Relaxed point defects in Mg5VO6 (C2/m)

Each is one defect in a periodic cell, named by the atoms that it adds and removes. Nearby atoms may have rearranged, and its site needn't be the most stable one. Unless it was free, the lattice is the bulk crystal's, which may come from another functional.

One V vacancy (Mg40O48V7, net moment 1.8 μB), relaxed in r2SCAN+U:
95
Lattice="-3.4544 0 9.7639 5.18 -8.9752 0.0017 20.7198 -17.9504 0.0067" pbc="T T T"
Mg 25.886 -26.912 0.017
Mg 20.726 -20.938 0.024
Mg 18.124 -19.464 0.01
Mg 18.128 -16.479 0.01
Mg 15.546 -14.963 0.023
Mg 7.769 -10.446 0.007
Mg 10.346 -8.988 0.012
Mg 7.764 -7.462 0.006
Mg 10.332 -12.018 0.081
Mg 5.152 -5.932 0.079
Mg 2.668 -4.488 0.11
O 11.338 -13.463 1.14
O 8.565 -11.861 1.137
O 3.385 -6.089 1.135
O 21.604 -22.438 1.207
O 19.009 -20.938 1.225
O 18.995 -17.976 1.218
O 16.383 -16.45 1.212
O 13.83 -14.963 1.223
O 11.214 -10.484 1.223
O 8.635 -8.949 1.215
O 6.034 -7.467 1.221
O 0.843 -1.5 1.207
Mg 19.856 -19.445 2.448
V 17.266 -17.95 2.447
Mg 14.676 -16.456 2.446
Mg 12.001 -14.908 2.443
V 14.676 -13.463 2.446
Mg 12.001 -12.018 2.443
Mg 9.496 -10.58 2.444
V 6.906 -8.975 2.443
Mg 4.316 -7.37 2.443
Mg 1.812 -3.043 2.444
Mg 22.532 -23.883 2.451
O 23.318 -25.417 3.671
O 20.703 -20.938 3.67
O 18.15 -19.451 3.682
O 15.537 -17.924 3.675
O 12.97 -16.45 3.68
O 15.523 -14.963 3.669
O 12.928 -13.463 3.687
O 7.779 -10.484 3.666
O 5.177 -9.001 3.672
O 5.247 -6.089 3.75
O 2.474 -4.488 3.747
O 10.427 -11.861 3.752
Mg 11.145 -13.463 4.777
Mg 8.661 -12.018 4.808
Mg 3.481 -5.932 4.806
Mg 18.987 -20.938 4.871
Mg 16.404 -19.422 4.884
Mg 16.408 -16.437 4.884
Mg 13.807 -14.963 4.869
Mg 6.048 -10.488 4.881
Mg 3.467 -8.962 4.875
Mg 8.646 -8.988 4.877
Mg 6.044 -7.504 4.88
Mg 0.861 -4.488 4.896
O 19.846 -22.438 6.115
O 17.298 -17.961 6.087
O 14.658 -16.427 6.095
O 9.53 -13.463 6.086
O 6.877 -11.935 6.104
O 9.485 -10.49 6.098
O 6.938 -8.964 6.084
O 4.305 -7.46 6.096
O 1.697 -6.016 6.103
O -0.882 -1.524 6.09
O 17.304 -20.991 6.167
O 12.124 -14.91 6.165
Mg 20.736 -23.939 7.342
Mg 18.129 -19.422 7.33
V 15.539 -17.95 7.329
Mg 12.949 -16.479 7.328
Mg 10.342 -14.964 7.316
V 12.949 -13.463 7.328
Mg 10.342 -11.962 7.316
Mg 7.769 -10.489 7.326
V 5.179 -8.975 7.325
Mg 2.589 -7.462 7.325
V 2.589 -4.488 7.325
Mg 0.016 -2.987 7.335
O 18.954 -20.991 8.493
O 13.774 -14.91 8.491
O 11.232 -13.463 8.543
O 8.662 -11.935 8.548
O 3.482 -6.016 8.547
O 21.593 -25.41 8.559
O 16.42 -19.474 8.563
O 13.781 -17.94 8.571
O 11.24 -16.427 8.561
O 6.053 -10.49 8.554
O 3.421 -8.986 8.567
O 0.828 -4.488 8.565
Mg 9.497 -13.463 9.755
